Relaxed crystal structures

NiCl3 (P-1), relaxed in r2SCAN+rVV10:
{"group": "P-1", "cell": {"a": 5.76, "b": 5.763, "c": 6.483, "alpha": 66.52, "beta": 63.27, "gamma": 62.85}, "sites": [["Ni", "2i", 0.1665, 0.1675, 0.5008], ["Cl", "2i", 0.0781, 0.4143, 0.7319], ["Cl", "2i", 0.2185, 0.9326, 0.2709], ["Cl", "2i", 0.4367, 0.7693, 0.7319]]}

CsNiCl3 (P63/mmc), relaxed in r2SCAN+rVV10:
{"group": "P6_3/mmc", "cell": {"a": 7.105, "c": 5.88}, "sites": [["Cs", "2d", "1/3", "2/3", 0.75], ["Ni", "2a", 0, 0, 0], ["Cl", "6h", 0.1545, 0.309, 0.25]]}

Cs2NiVCl6 (Fm-3m), relaxed in r2SCAN+rVV10:
{"group": "Fm-3m", "cell": {"a": 9.922}, "sites": [["Cs", "8c", 0.25, 0.25, 0.25], ["Ni", "4a", 0, 0, 0], ["V", "4b", 0.5, 0.5, 0.5], ["Cl", "24e", 0.2456, 0, 0]]}

Rb2NiVCl6 (Fm-3m), relaxed in r2SCAN+rVV10:
{"group": "Fm-3m", "cell": {"a": 9.781}, "sites": [["Rb", "8c", 0.25, 0.25, 0.25], ["Ni", "4a", 0, 0, 0], ["V", "4b", 0.5, 0.5, 0.5], ["Cl", "24e", 0.2457, 0, 0]]}

NiMnCl6 (R-3), relaxed in r2SCAN+rVV10:
{"group": "R-3", "cell": {"a": 5.846, "c": 15.918}, "sites": [["Ni", "3a", 0, 0, 0], ["Mn", "3b", 0, 0, 0.5], ["Cl", "18f", 0.0153, 0.3432, 0.0847]]}

NiVCl6 (R-3), relaxed in r2SCAN+rVV10:
{"group": "R-3", "cell": {"a": 5.875, "c": 16.025}, "sites": [["Ni", "3a", 0, 0, 0], ["V", "3b", 0, 0, 0.5], ["Cl", "18f", 0.0134, 0.3412, 0.0841]]}

K2NiVCl6 (I4/m), relaxed in r2SCAN+rVV10:
{"group": "I4/m", "cell": {"a": 6.7, "c": 9.965}, "sites": [["K", "4d", 0, 0.5, 0.25], ["Ni", "2a", 0, 0, 0], ["V", "2b", 0, 0, 0.5], ["Cl", "4e", 0, 0, 0.2479], ["Cl", "8h", 0.1922, 0.3012, 0]]}

NiCl3 (R-3), relaxed in r2SCAN+rVV10:
{"group": "R-3", "cell": {"a": 5.772, "c": 15.754}, "sites": [["Ni", "3a", 0, 0, 0], ["Ni", "3b", 0, 0, 0.5], ["Cl", "18f", 0.0172, 0.3445, 0.0848]]}

NiCl2 (Fd-3m), relaxed in r2SCAN+rVV10:
{"group": "Fd-3m", "origin": 2, "cell": {"a": 9.78}, "sites": [["Ni", "16d", 0.5, 0.5, 0.5], ["Cl", "32e", 0.2558, 0.2558, 0.2558]]}

RbNiCrCl6 (R3), relaxed in r2SCAN+rVV10:
{"group": "R3", "cell": {"a": 6.675, "c": 16.339}, "sites": [["Rb", "3a", 0, 0, 0.25], ["Ni", "3a", 0, 0, 0.003], ["Cr", "3a", 0, 0, 0.4999], ["Cl", "9b", 0.0964, 0.3369, 0.0841], ["Cl", "9b", 0.8701, 0.6644, 0.9165]]}

Tl2NiVCl6 (Fm-3m), relaxed in r2SCAN+rVV10:
{"group": "Fm-3m", "cell": {"a": 9.721}, "sites": [["Tl", "8c", 0.25, 0.25, 0.25], ["Ni", "4a", 0, 0, 0], ["V", "4b", 0.5, 0.5, 0.5], ["Cl", "24e", 0.2458, 0, 0]]}

Rb2NiVCl6 (Fm-3m), relaxed in r2SCAN+U:
{"group": "Fm-3m", "cell": {"a": 9.891}, "sites": [["Rb", "8c", 0.25, 0.25, 0.25], ["Ni", "4a", 0, 0, 0], ["V", "4b", 0.5, 0.5, 0.5], ["Cl", "24e", 0.2457, 0, 0]]}
